Relaxed crystal structures

Li2AgO2 (P-4m2), relaxed in r2SCAN:
{"group": "P-4m2", "cell": {"a": 3.266, "c": 10.011}, "sites": [["O", "1a", 0, 0, 0], ["O", "2f", 0.5, 0.5, 0.2176], ["O", "1c", 0.5, 0.5, 0.5], ["Li", "2g", 0, 0.5, 0.0987], ["Li", "2g", 0, 0.5, 0.8682], ["Ag", "2g", 0, 0.5, 0.3611]]}

Ag3Co4O8 (R-3m), relaxed in r2SCAN:
{"group": "R-3m", "cell": {"a": 2.839, "c": 67.747}, "sites": [["Ag", "3a", 0, 0, 0], ["Ag", "6c", 0, 0, 0.0892], ["Co", "6c", 0, 0, 0.7105], ["Co", "6c", 0, 0, 0.4684], ["O", "6c", 0, 0, 0.3626], ["O", "6c", 0, 0, 0.058], ["O", "6c", 0, 0, 0.1203], ["O", "6c", 0, 0, 0.8145]]}

Ag4Ni5O10 (P3m1), relaxed in r2SCAN:
{"group": "P3m1", "cell": {"a": 2.892, "c": 28.404}, "sites": [["Ag", "1a", 0, 0, 0], ["Ag", "1a", 0, 0, 0.2103], ["Ag", "1c", "2/3", "1/3", 0.4267], ["Ag", "1a", 0, 0, 0.7898], ["Ni", "1c", "2/3", "1/3", 0.1022], ["Ni", "1b", "1/3", "2/3", 0.3185], ["Ni", "1b", "1/3", "2/3", 0.535], ["Ni", "1b", "1/3", "2/3", 0.6815], ["Ni", "1b", "1/3", "2/3", 0.8978], ["O", "1b", "1/3", "2/3", 0.0661], ["O", "1a", 0, 0, 0.1368], ["O", "1a", 0, 0, 0.2837], ["O", "1c", "2/3", "1/3", 0.3533], ["O", "1c", "2/3", "1/3", 0.5005], ["O", "1a", 0, 0, 0.5664], ["O", "1c", "2/3", "1/3", 0.6501], ["O", "1a", 0, 0, 0.716], ["O", "1a", 0, 0, 0.8633], ["O", "1c", "2/3", "1/3", 0.9341]]}

Ag6Cr2O9 (R-3), relaxed in r2SCAN:
{"group": "R-3", "cell": {"a": 6.992, "c": 17.119}, "sites": [["O", "3a", 0, 0, 0], ["Cr", "6c", 0, 0, 0.2499], ["O", "6c", 0, 0, 0.3468], ["O", "18f", 0.7423, 0.8601, 0.2177], ["Ag", "18f", 0.69, 0.8341, 0.0773]]}

Ag6Cr2O9 (P-3m1), relaxed in r2SCAN:
{"group": "P-3m1", "cell": {"a": 7.305, "c": 5.339}, "sites": [["Ag", "6i", 0.1508, 0.8492, 0.2401], ["Cr", "2d", "1/3", "2/3", 0.7592], ["O", "1a", 0, 0, 0], ["O", "2d", "1/3", "2/3", 0.0724], ["O", "6i", 0.2103, 0.7897, 0.6538]]}

Ag3ReO5 (P-3), relaxed in r2SCAN:
{"group": "P-3", "cell": {"a": 5.866, "c": 9.491}, "sites": [["O", "2d", "1/3", "2/3", 0.0174], ["Ag", "6g", 0.3326, 0.0787, 0.1192], ["Re", "2d", "1/3", "2/3", 0.3726], ["O", "2d", "1/3", "2/3", 0.5534], ["O", "6g", 0.1721, 0.3432, 0.3118]]}
